Relaxed structures: Ni5ZnAl2

One point defect at a time was put into Ni5ZnAl2: Ni vacancy (site 3 of 3); Zn vacancy. The perfect cell has 32 atoms. Its lattice was held, and the atoms relaxed.

Ni5ZnAl2 (Cmmm), relaxed in r2SCAN+rVV10:
{"group": "Cmmm", "cell": {"a": 6.658, "b": 7.326, "c": 3.663}, "sites": [["Al", "4j", 0, 0.2289, 0.5], ["Ni", "2a", 0, 0, 0], ["Ni", "4e", 0.25, 0.25, 0], ["Ni", "4h", 0.2356, 0.5, 0.5], ["Zn", "2b", 0, 0.5, 0]]}

A neutral Ni vacancy (site 3 of 3) in Ni5ZnAl2 (Cmmm), 32-atom cell, relaxed in r2SCAN:
{"group": "Fmm2", "cell": {"a": 7.348, "b": 14.697, "c": 13.35}, "sites": [["Al", "8c", 0, 0.1084, 0.7568], ["Al", "8c", 0, 0.1156, 0.2491], ["Al", "8c", 0, 0.1352, 0.4997], ["Al", "8c", 0, 0.1361, 0.0012], ["Ni", "4a", 0, 0, 0.1164], ["Ni", "4a", 0, 0, 0.3822], ["Ni", "4a", 0, 0, 0.6188], ["Ni", "8b", 0.25, 0.25, 0.0009], ["Ni", "8c", 0, 0.2457, 0.8677], ["Ni", "8c", 0, 0.2484, 0.6326], ["Ni", "8d", 0.2465, 0, 0.2519], ["Ni", "16e", 0.245, 0.1272, 0.3747], ["Ni", "16e", 0.2489, 0.1234, 0.6245], ["Zn", "8b", 0.25, 0.25, 0.2484], ["Zn", "8d", 0.2418, 0, 0.9935]]}

A neutral Ni vacancy (site 3 of 3) in Ni5ZnAl2 (Cmmm), 32-atom cell, relaxed in PBEsol:
{"group": "Fmm2", "cell": {"a": 7.315, "b": 14.647, "c": 13.393}, "sites": [["Al", "8c", 0, 0.1084, 0.7571], ["Al", "8c", 0, 0.1157, 0.249], ["Al", "8c", 0, 0.135, 0.4999], ["Al", "8c", 0, 0.1358, 0.0009], ["Ni", "4a", 0, 0, 0.1164], ["Ni", "4a", 0, 0, 0.3818], ["Ni", "4a", 0, 0, 0.6193], ["Ni", "8b", 0.25, 0.25, 0.001], ["Ni", "8c", 0, 0.2459, 0.868], ["Ni", "8c", 0, 0.2485, 0.6323], ["Ni", "8d", 0.2463, 0, 0.2518], ["Ni", "16e", 0.2447, 0.1272, 0.3747], ["Ni", "16e", 0.2487, 0.1234, 0.6246], ["Zn", "8b", 0.25, 0.25, 0.2484], ["Zn", "8d", 0.2418, 0, 0.9935]]}

A neutral Ni vacancy (site 3 of 3) in Ni5ZnAl2 (Cmmm), 32-atom cell, relaxed in r2SCAN+rVV10:
{"group": "Fmm2", "cell": {"a": 7.327, "b": 14.652, "c": 13.316}, "sites": [["Al", "8c", 0, 0.1084, 0.7569], ["Al", "8c", 0, 0.1157, 0.2491], ["Al", "8c", 0, 0.135, 0.4997], ["Al", "8c", 0, 0.1358, 0.001], ["Ni", "4a", 0, 0, 0.1165], ["Ni", "4a", 0, 0, 0.3822], ["Ni", "4a", 0, 0, 0.6187], ["Ni", "8b", 0.25, 0.25, 0.001], ["Ni", "8c", 0, 0.2458, 0.8677], ["Ni", "8c", 0, 0.2484, 0.6326], ["Ni", "8d", 0.2465, 0, 0.252], ["Ni", "16e", 0.245, 0.1272, 0.3747], ["Ni", "16e", 0.2488, 0.1234, 0.6246], ["Zn", "8b", 0.25, 0.25, 0.2484], ["Zn", "8d", 0.2415, 0, 0.9934]]}

A neutral Zn vacancy in Ni5ZnAl2 (Cmmm), 32-atom cell, relaxed in r2SCAN:
{"group": "Fmmm", "cell": {"a": 7.348, "b": 13.35, "c": 14.697}, "sites": [["Al", "16j", 0.25, 0.25, 0.1128], ["Al", "16n", 0.2448, 0, 0.1338], ["Ni", "8h", 0, 0.2474, 0.5], ["Ni", "8i", 0, 0, 0.2495], ["Ni", "16k", 0.25, 0.1318, 0.25], ["Ni", "16m", 0, 0.1234, 0.3748], ["Ni", "16m", 0, 0.1245, 0.1232], ["Ni", "16o", 0.2389, 0.1136, 0], ["Zn", "4b", 0, 0, 0.5], ["Zn", "8c", 0, 0.25, 0.25]]}

A neutral Zn vacancy in Ni5ZnAl2 (Cmmm), 32-atom cell, relaxed in PBEsol:
{"group": "Fmmm", "cell": {"a": 7.315, "b": 13.393, "c": 14.647}, "sites": [["Al", "16j", 0.25, 0.25, 0.1131], ["Al", "16n", 0.2437, 0, 0.1332], ["Ni", "8h", 0, 0.2473, 0.5], ["Ni", "8i", 0, 0, 0.2497], ["Ni", "16k", 0.25, 0.1313, 0.25], ["Ni", "16m", 0, 0.1233, 0.3748], ["Ni", "16m", 0, 0.125, 0.1235], ["Ni", "16o", 0.2387, 0.1142, 0], ["Zn", "4b", 0, 0, 0.5], ["Zn", "8c", 0, 0.25, 0.25]]}

A neutral Zn vacancy in Ni5ZnAl2 (Cmmm), 32-atom cell, relaxed in r2SCAN+rVV10:
{"group": "Fmmm", "cell": {"a": 7.327, "b": 13.316, "c": 14.652}, "sites": [["Al", "16j", 0.25, 0.25, 0.1129], ["Al", "16n", 0.2447, 0, 0.1336], ["Ni", "8h", 0, 0.2474, 0.5], ["Ni", "8i", 0, 0, 0.2495], ["Ni", "16k", 0.25, 0.1318, 0.25], ["Ni", "16m", 0, 0.1234, 0.3748], ["Ni", "16m", 0, 0.1245, 0.1232], ["Ni", "16o", 0.2388, 0.1137, 0], ["Zn", "4b", 0, 0, 0.5], ["Zn", "8c", 0, 0.25, 0.25]]}
